Relaxed surfaces of S2LuAl2Te2 (R-3m)

Miller indices refer to the conventional cell with roughly a = 4.0 Å, c = 80.8 Å. A slab's termination, or an adsorbate's site, needn't be the most stable one. Unless it was free, the lattice is the bulk crystal's, which may come from another functional.

A (0001) slab (4 Al, 2 Lu, 4 S and 4 Te atoms), relaxed in r2SCAN+rVV10 with the first 8 atoms held:
14
Lattice="3.9971 0 0 -1.9986 3.4616 0 0 0 38.8915" pbc="T T F"
Te 1.999 1.154 12.696
Te 0 2.308 16.032
Al 1.999 1.154 17.277
S 1.999 1.154 19.428
Lu 0 0 21.035
S 0 2.308 22.189
S 1.999 1.154 25.114
Lu 0 0 26.268
Te 0 0 7.53
Al 0 2.308 8.833
Al 0 2.308 11.387
S 0 2.308 27.892
Al 0 2.308 30.058
Te 1.999 1.154 31.327

A (0001) slab (4 Al, 2 Lu, 4 S and 4 Te atoms), relaxed in r2SCAN+rVV10:
14
Lattice="3.9971 0 0 -1.9986 3.4616 0 0 0 39.3018" pbc="T T F"
S 0 0 7.232
Lu 0 2.308 8.396
S 1.999 1.154 10.021
Al 1.999 1.154 12.187
Te 0 0 13.458
Te 1.999 1.154 17.07
Al 0 0 18.374
Al 0 0 20.927
Te 0 2.308 22.232
Te 0 0 25.843
Al 0 2.308 27.115
S 0 2.308 29.281
Lu 1.999 1.154 30.905
S 0 0 32.069

A (0001) slab (8 Al, 4 Lu, 8 S and 8 Te atoms), relaxed in r2SCAN+rVV10 with the first 14 atoms held:
28
Lattice="3.9971 0 0 -1.9986 3.4616 0 0 0 66.2891" pbc="T T F"
Al 0 0 20.912
Te 0 2.308 22.189
Te 0 0 25.525
Al 0 2.308 26.77
S 0 2.308 28.921
Lu 1.999 1.154 30.528
S 0 0 31.682
S 0 2.308 34.607
Lu 1.999 1.154 35.761
S 0 0 37.368
Al 0 0 39.519
Te 0 2.308 40.764
Te 0 0 44.1
Al 0 2.308 45.377
S 0 0 7.223
Lu 0 2.308 8.387
S 1.999 1.154 10.011
Al 1.999 1.154 12.177
Te 0 0 13.449
Te 1.999 1.154 17.051
Al 0 0 18.357
Al 0 2.308 47.932
Te 1.999 1.154 49.238
Te 0 2.308 52.84
Al 1.999 1.154 54.112
S 1.999 1.154 56.278
Lu 0 0 57.902
S 0 2.308 59.066
